Relaxed point defects in SnSb4Te7 (P-3m1)

Each is one defect in a periodic cell, named by the atoms that it adds and removes. Nearby atoms may have rearranged, and its site needn't be the most stable one. Unless it was free, the lattice is the bulk crystal's, which may come from another functional.

One interstitial Sn atom (Sb28Sn8Te49, charge +3, atomic moments summing to 0.6 μB), relaxed in r2SCAN+rVV10:
85
Lattice="8.6318 7.4754 0 10.7898 -3.7377 0 -4.3159 0 -24.2513" pbc="T T T"
Te 4.347 -2.558 -22.477
Te -2.167 1.228 -22.492
Te 2.162 1.209 -22.468
Te 6.455 1.211 -22.455
Te 10.732 1.192 -22.478
Te 4.305 4.945 -22.468
Te 8.635 5.019 -22.48
Sb 2.366 -1.339 -20.599
Sb 6.453 -1.228 -20.609
Sb 12.746 2.324 -20.59
Sb 0.095 2.427 -20.612
Sb 8.579 2.667 -20.629
Sb 6.4 6.141 -20.618
Sb 4.313 2.458 -20.458
Te 0.109 -0.171 -18.886
Te 8.608 0.07 -18.886
Te 14.948 3.598 -18.885
Te 10.767 3.67 -18.877
Te 4.343 -0.075 -18.835
Te 2.115 3.657 -18.833
Te 6.461 3.724 -18.846
Sn 8.623 -2.569 -17.845
Te 4.3 -2.403 -15.629
Te 2.166 1.32 -15.647
Te 6.462 1.272 -15.625
Te 10.837 1.287 -15.634
Te 4.344 5.029 -15.634
Te 8.617 5.003 -15.627
Te 8.64 -2.385 -15.105
Sb 2.104 -1.218 -13.981
Sb 4.327 2.533 -13.995
Sb 8.65 2.481 -13.968
Sb 12.973 2.555 -13.983
Sb 6.238 -1.105 -13.765
Sb 11.034 -1.088 -13.798
Sb 6.48 6.065 -13.792
Te 0.007 0.023 -11.968
Te 8.631 0.033 -11.967
Te 4.23 0.074 -11.957
Te 13.027 0.083 -11.967
Te 6.481 3.697 -11.981
Te 10.797 3.762 -12.01
Te 15.1 3.752 -11.961
Sb 8.64 -2.462 -10.064
Sb 10.776 1.294 -10.066
Sb 8.671 5.023 -10.078
Sb 12.95 5.002 -10.057
Sb 6.487 1.223 -9.978
Sb 2.113 1.312 -9.961
Sb 4.379 5.045 -9.956
Te 2.139 -1.236 -8.366
Te 8.637 2.483 -8.364
Te 12.948 2.515 -8.364
Te 6.467 -1.267 -8.348
Te 10.759 -1.227 -8.34
Te 4.308 2.486 -8.312
Te 6.508 6.235 -8.343
Te 0.003 0.019 -5.626
Te 4.318 0.01 -5.628
Te 8.622 0.018 -5.626
Te 12.945 0.018 -5.612
Te 6.481 3.753 -5.628
Te 10.8 3.762 -5.626
Te 15.119 3.751 -5.636
Sb 8.615 -2.499 -3.983
Sb 2.166 1.242 -3.986
Sb 10.775 1.243 -3.971
Sb 15.109 1.242 -3.965
Sb 6.471 1.258 -3.985
Sb 8.646 4.984 -3.989
Sb 12.964 4.966 -3.979
Te 6.47 -1.265 -1.96
Te 10.793 -1.266 -1.971
Te 4.302 2.483 -1.967
Te 8.623 2.471 -1.957
Te 12.944 2.468 -1.971
Te 17.259 2.475 -1.963
Te 10.8 6.189 -1.961
Sn 8.646 -0.03 -0.156
Sn 6.461 3.705 -0.153
Sn 15.105 3.715 -0.196
Sn 8.683 7.416 -0.16
Sn 4.311 0.019 -0.145
Sn 12.889 -0.046 -0.135
Sn 10.783 3.718 -0.136

Sn in place of one Te atom (Sb28Sn8Te48, charge -2), relaxed in r2SCAN+rVV10:
84
Lattice="8.6318 7.4754 0 10.7898 -3.7377 0 -4.3159 0 -24.2513" pbc="T T T"
Te 4.313 -2.497 -22.378
Te -2.151 1.24 -22.373
Te 2.154 1.245 -22.373
Te 6.474 1.245 -22.382
Te 10.79 1.25 -22.377
Te 4.308 4.98 -22.373
Te 8.622 4.983 -22.383
Sb 2.156 -1.257 -20.386
Sb 6.468 -1.27 -20.381
Sb -0.01 2.472 -20.371
Sb 4.319 2.476 -20.377
Sb 8.63 2.482 -20.374
Sb 12.941 2.472 -20.376
Sb 6.468 6.217 -20.382
Te -0.01 -0.032 -18.712
Te 4.304 -0.044 -18.714
Te 8.619 -0.029 -18.711
Te 2.156 3.706 -18.706
Te 6.467 3.701 -18.704
Te 10.775 3.712 -18.707
Te 15.101 3.707 -18.712
Te 8.639 -2.465 -15.773
Te 2.152 1.28 -15.784
Te 6.47 1.259 -15.779
Te 10.819 1.29 -15.782
Te 4.335 5.02 -15.785
Te 8.635 5.019 -15.764
Te 12.961 4.998 -15.786
Sb 6.468 -1.238 -14.125
Sb 10.734 -1.234 -14.094
Sb 4.339 2.429 -14.089
Sb 12.992 2.544 -14.11
Sb 2.087 -1.19 -14.033
Sb 8.708 2.516 -14.017
Sb 6.447 6.16 -14.008
Te 0.017 0.02 -12.162
Te 6.472 3.732 -12.168
Te 10.788 3.732 -12.167
Te 4.324 -0.005 -12.145
Te 8.617 0.002 -12.147
Te 2.168 3.738 -12.125
Te 15.108 3.762 -12.125
Sb 10.777 1.245 -10.255
Sb 2.166 1.243 -10.247
Sb 4.33 5.003 -10.245
Sb 8.637 4.986 -10.242
Sb 8.522 -2.425 -9.916
Sb 6.456 1.118 -9.916
Sb 13.062 5.043 -9.918
Te 10.803 -1.259 -8.489
Te 12.941 2.44 -8.506
Te 4.295 2.485 -8.482
Te 8.63 2.493 -8.495
Te 6.488 6.198 -8.498
Te 10.765 6.203 -8.49
Sn 6.463 -1.269 -8.115
Te 0.016 0.037 -5.561
Te 4.332 0.027 -5.607
Te 8.638 0.031 -5.602
Te 12.959 0.035 -5.553
Te 6.482 3.773 -5.559
Te 10.803 3.772 -5.562
Te 15.118 3.782 -5.614
Sb 8.633 -2.472 -3.917
Sb 2.172 1.254 -3.901
Sb 6.472 1.257 -3.911
Sb 10.787 1.259 -3.904
Sb 15.109 1.266 -3.909
Sb 8.638 4.997 -3.879
Sb 12.957 5.004 -3.915
Te 6.482 -1.244 -1.905
Te 10.789 -1.239 -1.907
Te 4.32 2.492 -1.903
Te 8.628 2.492 -1.907
Te 12.953 2.496 -1.896
Te 17.271 2.503 -1.898
Te 10.795 6.231 -1.906
Sn 0 -0.002 -0.018
Sn 4.329 0.006 -0.02
Sn 8.637 -0.004 -0.003
Sn 12.948 0.002 -0.012
Sn 6.469 3.739 -0.009
Sn 10.785 3.735 -0.01
Sn 15.089 3.733 -0.026

Sn in place of one Te atom (Sb28Sn8Te48, charge -1, atomic moments summing to 0.6 μB), relaxed in r2SCAN+rVV10:
84
Lattice="8.6318 7.4754 0 10.7898 -3.7377 0 -4.3159 0 -24.2513" pbc="T T T"
Te 4.311 -2.501 -22.387
Te -2.153 1.244 -22.384
Te 2.159 1.247 -22.379
Te 6.472 1.239 -22.39
Te 10.79 1.242 -22.383
Te 4.312 4.981 -22.382
Te 8.625 4.982 -22.388
Sb 2.161 -1.266 -20.388
Sb 6.471 -1.264 -20.385
Sb -0.01 2.471 -20.377
Sb 4.316 2.475 -20.383
Sb 8.633 2.483 -20.379
Sb 12.946 2.47 -20.38
Sb 6.467 6.212 -20.379
Te -0.003 -0.036 -18.716
Te 4.31 -0.045 -18.718
Te 8.62 -0.027 -18.714
Te 2.157 3.694 -18.71
Te 6.469 3.708 -18.704
Te 10.786 3.703 -18.714
Te 15.101 3.706 -18.712
Te 4.327 -2.471 -15.777
Te 8.632 -2.457 -15.767
Te 2.152 1.281 -15.769
Te 6.468 1.272 -15.771
Te 10.818 1.287 -15.774
Te 4.328 5.026 -15.774
Te 8.649 5.026 -15.759
Sb 6.468 -1.229 -14.126
Sb 10.728 -1.22 -14.085
Sb 4.328 2.431 -14.074
Sb 13.002 2.544 -14.099
Sb 2.096 -1.181 -14.027
Sb 8.697 2.516 -14.031
Sb 6.449 6.175 -14.012
Te 6.474 3.738 -12.157
Te 0.011 0.021 -12.144
Te 4.327 0.001 -12.138
Te 8.616 0.01 -12.136
Te 2.163 3.741 -12.112
Te 10.793 3.737 -12.147
Te 15.106 3.761 -12.12
Sb 10.767 1.248 -10.26
Sb 4.332 5.018 -10.253
Sb 2.185 1.25 -10.241
Sb 8.638 4.98 -10.237
Sb 8.578 -2.431 -9.902
Sb 6.458 1.147 -9.897
Sb 13.025 5.019 -9.886
Te 10.823 -1.254 -8.475
Te 12.94 2.443 -8.49
Te 4.301 2.505 -8.475
Te 8.633 2.5 -8.483
Te 6.498 6.201 -8.49
Te 10.765 6.202 -8.479
Sn 6.477 -1.27 -8.157
Te 0.007 0.029 -5.565
Te 4.336 0.017 -5.617
Te 8.612 0.021 -5.619
Te 12.952 0.03 -5.559
Te 6.48 3.772 -5.559
Te 10.794 3.767 -5.57
Te 15.106 3.778 -5.609
Sb 8.619 -2.474 -3.927
Sb 6.47 1.247 -3.915
Sb 15.113 1.245 -3.896
Sb 2.145 1.25 -3.902
Sb 10.796 1.268 -3.914
Sb 8.635 4.992 -3.878
Sb 12.954 5.002 -3.918
Te 6.476 -1.25 -1.917
Te 10.794 -1.244 -1.916
Te 4.319 2.49 -1.913
Te 8.633 2.485 -1.913
Te 12.936 2.489 -1.919
Te 17.264 2.495 -1.909
Te 10.798 6.23 -1.912
Sn 0.004 -0.003 -0.023
Sn 4.322 0.003 -0.015
Sn 8.63 -0.005 -0.011
Sn 12.948 0.002 -0.02
Sn 6.471 3.737 -0.023
Sn 10.787 3.732 -0.016
Sn 15.093 3.732 -0.02

Sb in place of one Sn atom (Sb65Sn15Te112, charge +1), relaxed in r2SCAN+rVV10:
192
Lattice="-17.2637 0 0 -8.6318 14.9508 0 0 0 -24.2513" pbc="T T T"
Te -15.125 1.226 -22.399
Te -10.788 1.242 -22.363
Te -6.471 1.243 -22.362
Te -2.133 1.227 -22.399
Te -17.262 4.984 -22.362
Te -12.945 4.978 -22.362
Te -8.63 4.98 -22.358
Te -4.314 4.981 -22.359
Te -19.419 8.718 -22.359
Te -15.104 8.718 -22.361
Te -10.787 8.717 -22.361
Te -6.472 8.717 -22.361
Te -21.576 12.453 -22.364
Te -17.261 12.456 -22.36
Te -12.948 12.453 -22.364
Te -8.63 12.476 -22.392
Sb -17.266 2.491 -20.369
Sb -12.936 2.496 -20.36
Sb -8.635 2.476 -20.384
Sb -4.335 2.498 -20.36
Sb -19.422 6.233 -20.37
Sb -15.113 6.232 -20.371
Sb -10.803 6.231 -20.38
Sb -6.471 6.23 -20.379
Sb -8.636 9.947 -20.363
Sb -21.575 9.964 -20.372
Sb -17.267 9.964 -20.368
Sb -12.959 9.964 -20.373
Sb -23.737 13.699 -20.368
Sb -19.423 13.695 -20.374
Sb -15.113 13.696 -20.373
Sb -10.798 13.701 -20.369
Te -19.413 3.726 -18.705
Te -15.1 3.725 -18.706
Te -10.787 3.724 -18.705
Te -6.464 3.723 -18.703
Te -17.257 7.464 -18.7
Te -12.941 7.465 -18.703
Te -8.628 7.467 -18.703
Te -4.313 7.465 -18.702
Te -19.415 11.204 -18.702
Te -15.098 11.203 -18.701
Te -10.782 11.205 -18.708
Te -6.469 11.204 -18.706
Te -21.574 14.938 -18.703
Te -17.259 14.941 -18.704
Te -12.941 14.939 -18.704
Te -8.626 14.939 -18.703
Te -15.115 1.247 -15.775
Te -10.801 1.242 -15.774
Te -6.477 1.242 -15.776
Te -2.163 1.245 -15.776
Te -17.269 4.982 -15.777
Te -12.959 4.984 -15.775
Te -8.636 4.983 -15.776
Te -4.318 4.984 -15.776
Te -19.43 8.722 -15.774
Te -15.111 8.721 -15.776
Te -10.798 8.726 -15.775
Te -6.479 8.726 -15.776
Te -21.589 12.462 -15.777
Te -17.271 12.461 -15.775
Te -12.953 12.461 -15.777
Te -8.64 12.462 -15.775
Sb -17.268 2.49 -14.087
Sb -12.954 2.49 -14.087
Sb -8.635 2.484 -14.09
Sb -4.315 2.489 -14.088
Sb -19.421 6.227 -14.087
Sb -15.112 6.228 -14.086
Sb -10.797 6.23 -14.09
Sb -6.471 6.23 -14.089
Sb -21.582 9.969 -14.086
Sb -17.266 9.965 -14.088
Sb -12.952 9.968 -14.087
Sb -8.635 9.969 -14.088
Sb -23.742 13.704 -14.087
Sb -19.426 13.701 -14.086
Sb -15.107 13.701 -14.087
Sb -10.793 13.704 -14.086
Te -12.946 -0.001 -12.126
Te -8.632 0 -12.125
Te -4.318 0 -12.126
Te 0 0 -12.125
Te -15.106 3.737 -12.126
Te -10.788 3.738 -12.132
Te -6.477 3.738 -12.132
Te -2.159 3.738 -12.126
Te -17.264 7.478 -12.12
Te -12.948 7.475 -12.125
Te -8.632 7.472 -12.133
Te -4.316 7.475 -12.126
Te -19.419 11.211 -12.122
Te -15.108 11.211 -12.12
Te -10.79 11.213 -12.126
Te -6.473 11.212 -12.125
Sb -15.103 1.246 -10.165
Sb -10.789 1.249 -10.164
Sb -6.469 1.249 -10.165
Sb -2.155 1.245 -10.165
Sb -17.261 4.981 -10.164
Sb -12.944 4.982 -10.165
Sb -8.629 4.985 -10.165
Sb -4.314 4.981 -10.166
Sb -19.424 8.719 -10.162
Sb -15.099 8.72 -10.162
Sb -10.784 8.722 -10.165
Sb -6.474 8.722 -10.165
Sb -21.58 12.46 -10.164
Sb -17.261 12.465 -10.162
Sb -12.942 12.461 -10.163
Sb -8.629 12.459 -10.165
Te -17.257 2.488 -8.477
Te -12.943 2.49 -8.474
Te -8.624 2.489 -8.477
Te -4.307 2.489 -8.475
Te -19.417 6.223 -8.476
Te -15.098 6.224 -8.476
Te -10.785 6.229 -8.477
Te -6.465 6.227 -8.478
Te -21.578 9.965 -8.475
Te -17.26 9.967 -8.476
Te -12.937 9.965 -8.476
Te -8.625 9.967 -8.474
Te -23.733 13.704 -8.477
Te -19.419 13.707 -8.475
Te -15.095 13.708 -8.477
Te -10.78 13.703 -8.476
Te -10.799 3.745 -5.551
Te -6.481 3.746 -5.551
Te -12.957 7.485 -5.55
Te -8.639 7.485 -5.552
Te -12.956 0.01 -5.548
Te -8.638 0.007 -5.549
Te -4.321 0.011 -5.548
Te -0.009 0.01 -5.55
Te -15.115 3.743 -5.545
Te -2.165 3.743 -5.547
Te -17.271 7.482 -5.548
Te -4.321 7.484 -5.55
Te -19.434 11.225 -5.548
Te -15.111 11.224 -5.55
Te -10.796 11.224 -5.546
Te -6.483 11.222 -5.547
Sb -15.101 1.247 -3.884
Sb -2.161 1.248 -3.884
Sb -10.784 1.253 -3.88
Sb -6.474 1.254 -3.879
Sb -17.262 5.002 -3.893
Sb -12.939 4.984 -3.88
Sb -8.63 4.984 -3.885
Sb -4.321 4.985 -3.88
Sb -19.428 8.719 -3.872
Sb -15.094 8.719 -3.874
Sb -10.785 8.717 -3.882
Sb -6.474 8.716 -3.882
Sb -21.563 12.451 -3.893
Sb -17.261 12.472 -3.869
Sb -12.96 12.452 -3.892
Sb -8.63 12.457 -3.884
Te -17.269 2.472 -1.859
Te -12.949 2.494 -1.89
Te -8.635 2.492 -1.893
Te -4.32 2.494 -1.889
Te -19.425 6.23 -1.892
Te -15.111 6.231 -1.894
Te -10.794 6.231 -1.894
Te -6.477 6.23 -1.893
Te -21.583 9.968 -1.892
Te -17.267 9.968 -1.895
Te -12.953 9.969 -1.893
Te -8.635 9.965 -1.891
Te -23.765 13.72 -1.854
Te -19.425 13.705 -1.892
Te -15.109 13.705 -1.891
Te -10.774 13.72 -1.857
Sn -8.632 -0.001 -0.001
Sn -4.333 -0.001 -0.001
Sb 0.001 0 -0.003
Sn -15.099 3.75 -0.001
Sn -10.785 3.739 -0.004
Sn -6.478 3.739 -0.004
Sn -2.166 3.752 0.001
Sn -17.265 7.48 0.001
Sn -12.949 7.474 -0.002
Sn -8.632 7.468 -0.003
Sn -4.316 7.474 -0.001
Sn -19.418 11.209 0.002
Sn -15.111 11.209 0.002
Sn -10.798 11.198 -0.002
Sn -6.468 11.197 -0.001
Sn -21.565 14.949 -0.002

Sn in place of one Sb atom (Sb63Sn17Te112, charge +1), relaxed in r2SCAN+rVV10:
192
Lattice="-17.2637 0 0 -8.6318 14.9508 0 0 0 -24.2513" pbc="T T T"
Sn -8.632 0.003 -24.245
Sn -8.629 7.47 -24.248
Sn -19.421 11.214 -24.245
Sn -15.112 11.219 -24.247
Sn -10.787 11.211 -24.248
Sn -6.475 11.21 -24.247
Te -15.096 1.238 -22.374
Te -10.79 1.237 -22.365
Te -6.463 1.234 -22.361
Te -2.16 1.238 -22.376
Te -17.261 4.983 -22.379
Te -12.941 4.979 -22.36
Te -8.624 4.976 -22.353
Te -4.311 4.977 -22.353
Te -19.411 8.715 -22.363
Te -15.104 8.719 -22.368
Te -10.785 8.715 -22.355
Te -6.468 8.714 -22.353
Te -21.575 12.46 -22.364
Te -17.26 12.459 -22.365
Te -12.946 12.458 -22.364
Te -8.628 12.451 -22.356
Sn -17.257 2.469 -20.416
Sb -12.957 2.492 -20.362
Sb -8.631 2.483 -20.367
Sb -4.306 2.49 -20.351
Sb -19.419 6.212 -20.361
Sb -15.099 6.219 -20.367
Sb -10.786 6.223 -20.372
Sb -6.472 6.224 -20.364
Sb -21.575 9.958 -20.369
Sb -17.261 9.958 -20.362
Sb -12.951 9.96 -20.373
Sb -8.631 9.955 -20.371
Sb -23.749 13.697 -20.362
Sb -19.426 13.702 -20.362
Sb -15.103 13.699 -20.358
Sb -10.783 13.694 -20.357
Te -19.372 3.709 -18.705
Te -15.123 3.727 -18.714
Te -10.789 3.726 -18.698
Te -6.458 3.725 -18.69
Te -21.564 7.457 -18.695
Te -17.254 7.461 -18.701
Te -12.943 7.461 -18.7
Te -8.624 7.462 -18.698
Te -19.414 11.202 -18.702
Te -15.095 11.199 -18.696
Te -10.784 11.201 -18.699
Te -6.467 11.204 -18.7
Te -21.581 14.942 -18.699
Te -17.257 14.939 -18.7
Te -12.938 14.938 -18.693
Te -8.632 14.947 -18.706
Te -15.112 1.246 -15.773
Te -10.797 1.245 -15.774
Te -6.477 1.245 -15.778
Te -2.164 1.247 -15.769
Te -17.271 4.988 -15.771
Te -12.962 4.979 -15.775
Te -8.634 4.977 -15.785
Te -4.307 4.977 -15.786
Te -19.423 8.721 -15.776
Te -15.11 8.719 -15.773
Te -10.796 8.717 -15.773
Te -6.47 8.72 -15.783
Te -21.584 12.46 -15.772
Te -17.268 12.457 -15.774
Te -12.951 12.458 -15.773
Te -8.638 12.462 -15.771
Sb -17.264 2.491 -14.083
Sb -12.951 2.488 -14.084
Sb -8.633 2.486 -14.089
Sb -4.319 2.488 -14.088
Sb -19.423 6.228 -14.087
Sb -15.11 6.228 -14.083
Sb -10.789 6.219 -14.093
Sb -6.469 6.221 -14.103
Sb -21.578 9.965 -14.088
Sb -17.267 9.964 -14.087
Sb -12.95 9.964 -14.086
Sb -8.626 9.962 -14.09
Sb -23.738 13.705 -14.082
Sb -19.424 13.703 -14.084
Sb -15.109 13.704 -14.087
Sb -10.794 13.704 -14.082
Te -12.946 -0.001 -12.123
Te -8.632 0 -12.127
Te -4.314 -0.001 -12.125
Te 0.001 -0.001 -12.124
Te -15.103 3.736 -12.122
Te -10.789 3.737 -12.124
Te -6.477 3.742 -12.131
Te -2.157 3.735 -12.127
Te -17.263 7.474 -12.124
Te -12.941 7.471 -12.125
Te -8.63 7.471 -12.131
Te -4.323 7.473 -12.129
Te -19.423 11.211 -12.127
Te -15.101 11.208 -12.126
Te -10.784 11.208 -12.126
Te -6.475 11.212 -12.124
Sb -15.103 1.245 -10.164
Sb -10.785 1.247 -10.161
Sb -6.468 1.248 -10.164
Sb -2.153 1.247 -10.162
Sb -17.263 4.982 -10.163
Sb -12.947 4.984 -10.158
Sb -8.627 4.984 -10.162
Sb -4.311 4.982 -10.165
Sb -19.42 8.718 -10.163
Sb -15.104 8.722 -10.156
Sb -10.793 8.726 -10.157
Sb -6.468 8.721 -10.162
Sb -21.576 12.456 -10.162
Sb -17.259 12.457 -10.163
Sb -12.948 12.458 -10.157
Sb -8.63 12.46 -10.159
Te -17.256 2.489 -8.473
Te -12.941 2.486 -8.473
Te -8.621 2.487 -8.475
Te -4.308 2.489 -8.475
Te -19.417 6.225 -8.474
Te -15.102 6.225 -8.469
Te -10.781 6.225 -8.471
Te -6.464 6.225 -8.475
Te -21.571 9.963 -8.473
Te -17.26 9.965 -8.473
Te -12.945 9.965 -8.467
Te -8.622 9.964 -8.472
Te -23.728 13.701 -8.474
Te -19.411 13.7 -8.473
Te -15.101 13.705 -8.475
Te -10.785 13.702 -8.47
Te -12.948 0.007 -5.554
Te -4.323 0.004 -5.553
Te -15.109 3.746 -5.551
Te -10.796 3.748 -5.552
Te -2.168 3.749 -5.551
Te -12.945 7.482 -5.552
Te -10.788 11.217 -5.552
Te -8.637 0.01 -5.544
Te -0.003 0.007 -5.55
Te -6.483 3.749 -5.548
Te -17.267 7.488 -5.549
Te -8.637 7.488 -5.541
Te -4.325 7.489 -5.544
Te -19.427 11.221 -5.542
Te -15.108 11.22 -5.547
Te -6.481 11.224 -5.547
Sb -15.098 1.245 -3.883
Sb -10.785 1.25 -3.883
Sb -6.468 1.245 -3.884
Sb -2.156 1.245 -3.885
Sb -17.26 4.986 -3.884
Sb -12.943 4.984 -3.884
Sb -8.63 4.983 -3.88
Sb -4.313 4.984 -3.882
Sb -19.416 8.723 -3.879
Sb -15.09 8.718 -3.886
Sb -10.784 8.722 -3.875
Sb -6.47 8.726 -3.874
Sb -21.577 12.459 -3.883
Sb -17.254 12.457 -3.876
Sb -12.934 12.453 -3.886
Sb -8.628 12.46 -3.881
Te -17.265 2.491 -1.894
Te -12.944 2.487 -1.889
Te -8.63 2.486 -1.884
Te -4.321 2.49 -1.892
Te -19.423 6.234 -1.893
Te -15.111 6.236 -1.892
Te -10.792 6.228 -1.889
Te -6.475 6.228 -1.889
Te -21.568 9.974 -1.881
Te -17.266 9.982 -1.888
Te -12.965 9.98 -1.883
Te -8.634 9.969 -1.886
Te -23.729 13.705 -1.888
Te -19.414 13.703 -1.885
Te -15.116 13.706 -1.887
Te -10.799 13.708 -1.888
Sn -12.946 -0.001 0
Sn -4.315 0.003 0
Sn -15.102 3.735 -0.01
Sn -10.786 3.736 0
Sn -6.468 3.736 0.001
Sn -2.158 3.735 -0.009
Sn -17.265 7.469 -0.003
Sn -12.945 7.47 0.001
Sn -4.314 7.467 0.001
Sn -8.629 14.945 -0.007

Sn in place of one Sb atom (Sb63Sn17Te112, charge -1), relaxed in r2SCAN+rVV10:
192
Lattice="-17.2637 0 0 -8.6318 14.9508 0 0 0 -24.2513" pbc="T T T"
Sn -4.311 0.001 -24.242
Sn -0.002 0.003 -24.246
Sn -15.115 3.727 -24.243
Sn -2.151 3.729 -24.245
Sn -17.263 7.46 -24.24
Sn -19.419 11.208 -24.247
Sn -15.109 11.212 -24.247
Sn -21.588 14.948 -24.242
Sn -17.267 14.945 -24.246
Te -15.089 1.226 -22.388
Te -10.786 1.235 -22.37
Te -6.475 1.237 -22.37
Te -2.171 1.227 -22.39
Te -17.262 4.992 -22.387
Te -12.946 4.973 -22.364
Te -8.63 4.975 -22.37
Te -4.312 4.975 -22.365
Te -19.417 8.718 -22.369
Te -15.105 8.719 -22.369
Te -10.788 8.713 -22.368
Te -6.471 8.713 -22.369
Te -21.573 12.448 -22.37
Te -12.95 12.449 -22.371
Te -17.263 12.453 -22.355
Te -8.63 12.452 -22.366
Sn -17.267 2.484 -20.366
Sb -12.983 2.5 -20.352
Sb -8.638 2.484 -20.378
Sb -4.291 2.502 -20.355
Sb -19.426 6.192 -20.352
Sb -15.103 6.198 -20.356
Sb -10.797 6.219 -20.375
Sb -6.475 6.218 -20.374
Sb -21.581 9.957 -20.379
Sb -17.267 9.95 -20.379
Sb -12.952 9.962 -20.377
Sb -8.634 9.961 -20.376
Sb -23.77 13.706 -20.355
Sb -19.436 13.703 -20.379
Sb -15.099 13.704 -20.379
Sb -10.765 13.708 -20.354
Te -10.777 3.723 -18.709
Te -6.474 3.721 -18.708
Te -15.057 3.756 -18.679
Te -2.195 3.752 -18.675
Te -17.255 7.449 -18.703
Te -12.938 7.467 -18.703
Te -8.625 7.461 -18.709
Te -4.312 7.465 -18.705
Te -19.415 11.199 -18.711
Te -15.099 11.201 -18.708
Te -10.786 11.194 -18.705
Te -6.463 11.189 -18.706
Te -21.584 14.942 -18.705
Te -17.258 14.937 -18.71
Te -12.93 14.943 -18.704
Te -8.63 14.881 -18.678
Te -15.113 1.246 -15.782
Te -10.794 1.248 -15.779
Te -6.48 1.248 -15.78
Te -2.16 1.246 -15.783
Te -17.269 4.981 -15.783
Te -12.936 4.993 -15.775
Te -8.638 4.985 -15.775
Te -4.341 4.992 -15.773
Te -19.429 8.721 -15.78
Te -15.109 8.721 -15.779
Te -10.794 8.72 -15.776
Te -6.483 8.72 -15.774
Te -8.638 12.441 -15.773
Te -21.586 12.456 -15.779
Te -17.27 12.46 -15.779
Te -12.952 12.458 -15.781
Sb -17.266 2.489 -14.093
Sb -12.95 2.494 -14.093
Sb -8.633 2.492 -14.088
Sb -4.318 2.493 -14.093
Sb -19.428 6.225 -14.094
Sb -15.104 6.225 -14.093
Sb -10.79 6.229 -14.082
Sb -6.478 6.228 -14.082
Sb -21.584 9.964 -14.089
Sb -17.266 9.964 -14.091
Sb -12.948 9.965 -14.089
Sb -8.634 9.965 -14.081
Sb -23.744 13.699 -14.092
Sb -19.426 13.703 -14.09
Sb -15.106 13.704 -14.091
Sb -10.79 13.699 -14.091
Te -12.949 0 -12.128
Te -4.315 0 -12.128
Te 0 -0.001 -12.128
Te -15.106 3.736 -12.128
Te -10.789 3.734 -12.122
Te -6.473 3.733 -12.122
Te -2.158 3.736 -12.128
Te -21.577 7.475 -12.123
Te -17.264 7.473 -12.128
Te -12.95 7.476 -12.124
Te -8.632 7.475 -12.107
Te -23.734 11.212 -12.121
Te -19.421 11.213 -12.127
Te -15.107 11.213 -12.127
Te -10.793 11.213 -12.122
Te -17.264 14.949 -12.127
Sb -15.102 1.246 -10.163
Sb -10.786 1.247 -10.161
Sb -6.472 1.246 -10.162
Sb -2.156 1.246 -10.163
Sb -17.261 4.985 -10.162
Sb -12.943 4.985 -10.162
Sb -8.63 4.986 -10.161
Sb -4.315 4.984 -10.161
Sb -19.42 8.723 -10.162
Sb -15.102 8.723 -10.163
Sb -10.785 8.72 -10.163
Sb -6.474 8.721 -10.161
Sb -21.576 12.459 -10.161
Sb -17.261 12.461 -10.162
Sb -12.945 12.459 -10.163
Sb -8.63 12.457 -10.162
Te -17.258 2.489 -8.473
Te -12.943 2.491 -8.472
Te -8.625 2.49 -8.473
Te -4.31 2.488 -8.473
Te -19.415 6.226 -8.473
Te -15.098 6.227 -8.474
Te -10.788 6.227 -8.471
Te -6.468 6.226 -8.472
Te -21.574 9.965 -8.472
Te -17.257 9.965 -8.473
Te -12.94 9.964 -8.475
Te -8.628 9.967 -8.471
Te -23.734 13.703 -8.473
Te -19.416 13.704 -8.472
Te -15.099 13.703 -8.473
Te -10.784 13.702 -8.473
Te -12.96 0.009 -5.557
Te -8.638 0.009 -5.556
Te -4.318 0.007 -5.558
Te -0.009 0.006 -5.553
Te -15.114 3.745 -5.552
Te -2.164 3.744 -5.554
Te -17.268 7.476 -5.556
Te -8.64 7.482 -5.552
Te -4.322 7.479 -5.55
Te -19.43 11.217 -5.557
Te -15.112 11.217 -5.558
Te -6.482 11.218 -5.552
Te -10.799 3.743 -5.549
Te -6.48 3.745 -5.549
Te -12.956 7.48 -5.549
Te -10.798 11.219 -5.549
Sb -15.1 1.241 -3.883
Sb -10.786 1.232 -3.88
Sb -6.471 1.234 -3.883
Sb -2.159 1.242 -3.882
Sb -17.261 4.983 -3.882
Sb -12.947 4.979 -3.879
Sb -8.63 4.979 -3.885
Sb -4.31 4.98 -3.88
Sb -19.409 8.724 -3.882
Sb -15.111 8.724 -3.88
Sb -10.791 8.72 -3.885
Sb -6.469 8.72 -3.886
Sb -21.569 12.46 -3.883
Sb -17.262 12.457 -3.877
Sb -12.957 12.461 -3.879
Sb -8.63 12.458 -3.88
Te -17.267 2.491 -1.896
Te -12.95 2.489 -1.901
Te -8.636 2.491 -1.9
Te -4.322 2.49 -1.902
Te -19.424 6.233 -1.903
Te -15.109 6.232 -1.902
Te -10.794 6.228 -1.894
Te -6.476 6.228 -1.895
Te -21.583 9.966 -1.9
Te -17.267 9.973 -1.912
Te -12.952 9.966 -1.898
Te -8.635 9.966 -1.896
Te -23.739 13.702 -1.903
Te -19.419 13.699 -1.913
Te -15.116 13.7 -1.911
Te -10.796 13.701 -1.902
Sn -10.793 3.724 -0.005
Sn -6.471 3.725 -0.005
Sn -21.571 7.471 -0.004
Sn -12.957 7.47 -0.002
Sn -8.632 7.47 -0.006
Sn -23.733 11.214 -0.005
Sn -10.795 11.213 -0.004
